Relaxed surfaces of TlSc3Te5 (C2/m)

Miller indices refer to the conventional cell with roughly a = 22.9 Å, b = 4.2 Å, c = 14.5 Å, beta = 122.5°. A slab's termination, or an adsorbate's site, needn't be the most stable one. Unless it was free, the lattice is the bulk crystal's, which may come from another functional.

A (20-1) slab (12 Sc, 20 Te and 4 Tl atoms), relaxed in r2SCAN with the first 20 atoms held:
36
Lattice="8.3415 0 0 2.0854 12.799 0 0 0 25.8952" pbc="T T F"
Sc 2.085 4.811 10.585
Sc 6.256 4.811 10.585
Te 4.171 10.801 11.12
Te 8.341 10.801 11.12
Sc 0 0 11.184
Sc 4.171 0 11.184
Te 2.085 1.997 11.247
Te 6.256 1.997 11.247
Sc 4.171 7.988 11.783
Sc 8.341 7.988 11.783
Te 4.171 5.223 12.545
Te 8.341 5.223 12.545
Te 2.085 8.61 13.814
Te 6.256 8.61 13.814
Sc 4.171 10.86 14.074
Sc 8.341 10.86 14.074
Te 4.171 0.024 14.174
Te 8.341 0.024 14.174
Tl 2.085 3.702 14.918
Tl 6.256 3.702 14.918
Tl 8.348 9.939 8.022
Te 4.178 0.056 8.197
Te 8.333 0.061 8.178
Te 4.165 4.135 8.445
Te 8.347 4.135 8.448
Sc 2.084 2.012 8.47
Sc 6.256 2.015 8.47
Te 2.08 7.572 9.827
Te 6.262 7.569 9.827
Sc 2.09 7.852 16.54
Sc 6.259 7.911 16.543
Te 4.178 5.931 16.673
Te 8.341 5.934 16.682
Te 4.159 9.962 16.913
Te 8.361 9.973 16.896
Tl 6.256 12.293 17.481

A (40-3) slab (36 Sc, 60 Te and 12 Tl atoms), relaxed in r2SCAN with the first 38 atoms held:
108
Lattice="8.3415 0 0 2.0854 30.8879 0 0 0 28.5681" pbc="T T F"
Sc 4.171 18.927 12.006
Sc 8.341 18.927 12.006
Te 2.085 9.945 12.614
Te 6.256 9.945 12.614
Te 4.171 13.562 12.594
Te 8.341 13.562 12.594
Te 2.085 17.038 12.658
Te 6.256 17.038 12.658
Sc 4.171 7.75 13.171
Sc 8.341 7.75 13.171
Te 4.171 30.393 13.744
Te 8.341 30.393 13.744
Te 2.085 5.88 13.776
Te 6.256 5.88 13.776
Tl 2.085 23.716 14.178
Tl 6.256 23.716 14.178
Sc 4.171 11.25 14.29
Sc 8.341 11.25 14.29
Sc 2.085 14.644 14.278
Sc 6.256 14.644 14.278
Sc 2.085 28.391 14.284
Sc 6.256 28.391 14.284
Tl 4.171 2.178 14.391
Tl 8.341 2.178 14.391
Te 4.171 20.014 14.792
Te 8.341 20.014 14.792
Te 4.171 26.389 14.824
Te 8.341 26.389 14.824
Sc 2.085 18.144 15.397
Sc 6.256 18.144 15.397
Te 4.171 8.856 15.91
Te 8.341 8.856 15.91
Te 2.085 12.332 15.975
Te 6.256 12.332 15.975
Te 4.171 15.949 15.955
Te 8.341 15.949 15.955
Sc 2.085 6.967 16.562
Sc 6.256 6.967 16.562
Te 2.086 25.648 7.876
Te 6.256 25.659 7.931
Te 4.174 21.861 7.989
Te 8.339 21.861 7.989
Te 4.356 29.339 8.09
Te 8.156 29.339 8.09
Sc 2.086 30.744 8.1
Te 4.17 10.829 8.828
Te 8.341 10.844 8.824
Sc 2.085 19.943 8.904
Sc 6.256 19.944 8.903
Te 4.171 18.004 9.25
Te 8.342 18.004 9.25
Sc 4.133 26.727 9.528
Sc 8.38 26.727 9.528
Sc 2.086 23.364 9.56
Sc 6.256 23.37 9.589
Tl 2.09 13.263 9.732
Tl 6.251 13.263 9.732
Sc 2.076 9.186 9.878
Sc 6.264 9.186 9.878
Te 4.17 7.145 10.275
Te 8.34 7.158 10.28
Te 8.342 1.343 10.409
Te 4.171 1.49 10.804
Tl 2.14 4.373 10.807
Tl 6.199 4.365 10.808
Sc 4.308 30.248 10.898
Sc 8.205 30.248 10.897
Te 4.155 24.414 11.296
Te 8.358 24.414 11.296
Te 6.256 28.032 11.341
Te 2.086 28.092 11.326
Te 2.085 20.937 11.52
Te 6.256 20.934 11.519
Te 4.171 4.96 17.049
Te 8.341 4.957 17.048
Te 2.085 28.69 17.242
Te 6.256 28.75 17.228
Te 2.069 1.48 17.272
Te 6.272 1.48 17.272
Sc 4.307 26.534 17.671
Sc 8.205 26.534 17.671
Tl 4.228 21.529 17.76
Tl 8.287 21.521 17.761
Te 6.256 24.404 17.764
Te 2.085 24.551 18.159
Te 2.086 18.736 18.288
Te 6.257 18.749 18.293
Sc 4.163 16.708 18.69
Sc 8.351 16.708 18.69
Tl 4.176 12.631 18.836
Tl 8.337 12.631 18.836
Sc 4.171 2.524 18.979
Sc 8.341 2.53 19.008
Sc 4.132 30.055 19.04
Sc 8.38 30.055 19.04
Te 2.085 7.89 19.318
Te 6.256 7.89 19.318
Sc 4.171 5.95 19.665
Sc 8.341 5.951 19.664
Te 2.086 15.05 19.744
Te 6.257 15.065 19.741
Sc 2.085 26.038 20.468
Te 4.356 27.443 20.478
Te 8.156 27.443 20.478
Te 4.171 0.235 20.637
Te 2.088 4.033 20.579
Te 6.253 4.033 20.579
Te 8.341 0.246 20.692

A (10-1) slab (12 Sc, 20 Te and 4 Tl atoms), relaxed in r2SCAN with the first 15 atoms held:
36
Lattice="4.1707 0 0 0 19.4679 0 0 0 28.6062" pbc="T T F"
Te 0 10.59 11.776
Te 2.085 0.992 11.858
Tl 0 3.742 11.861
Sc 2.085 8.906 12.852
Sc 0 18.64 12.852
Tl 0 14.069 13.842
Te 2.085 16.82 13.845
Te 0 7.221 13.928
Te 2.085 3.827 14.679
Te 2.085 10.614 15.306
Te 0 0.315 15.544
Sc 0 5.273 16.063
Sc 0 8.938 16.332
Sc 2.085 17.779 16.6
Sc 2.085 1.976 16.869
Te 0 14.476 7.411
Te 2.085 10.662 8.181
Te 0 1.895 8.283
Sc 2.085 15.671 8.96
Sc 2.085 0.316 9.153
Sc 0 12.424 9.406
Sc 0 8.943 9.523
Te 0 17.577 9.914
Te 2.085 7.201 10.387
Te 2.085 13.786 10.993
Te 0 15.855 17.259
Te 2.085 6.952 17.443
Te 0 3.396 18.256
Tl 2.085 13.529 18.782
Te 0 10.325 18.92
Te 2.085 19.253 19.033
Sc 2.085 8.52 19.846
Sc 0 17.214 19.78
Tl 2.085 4.766 20.905
Te 2.085 15.834 21.08
Te 0 7.215 21.354
